Relaxed structures: bilayer Nb2CS2

The layers stand free in vacuum.

One layer alone (1 C, 2 Nb and 2 S atoms), relaxed in r2SCAN+rVV10:
5
Lattice="3.2808 0 0 -1.6404 2.8412 0 0 0 29.16" pbc="T T F"
S 0 1.894 16.073
Nb 1.64 0.947 17.695
C 0 0 18.884
Nb 0 1.894 20.073
S 1.64 0.947 21.695
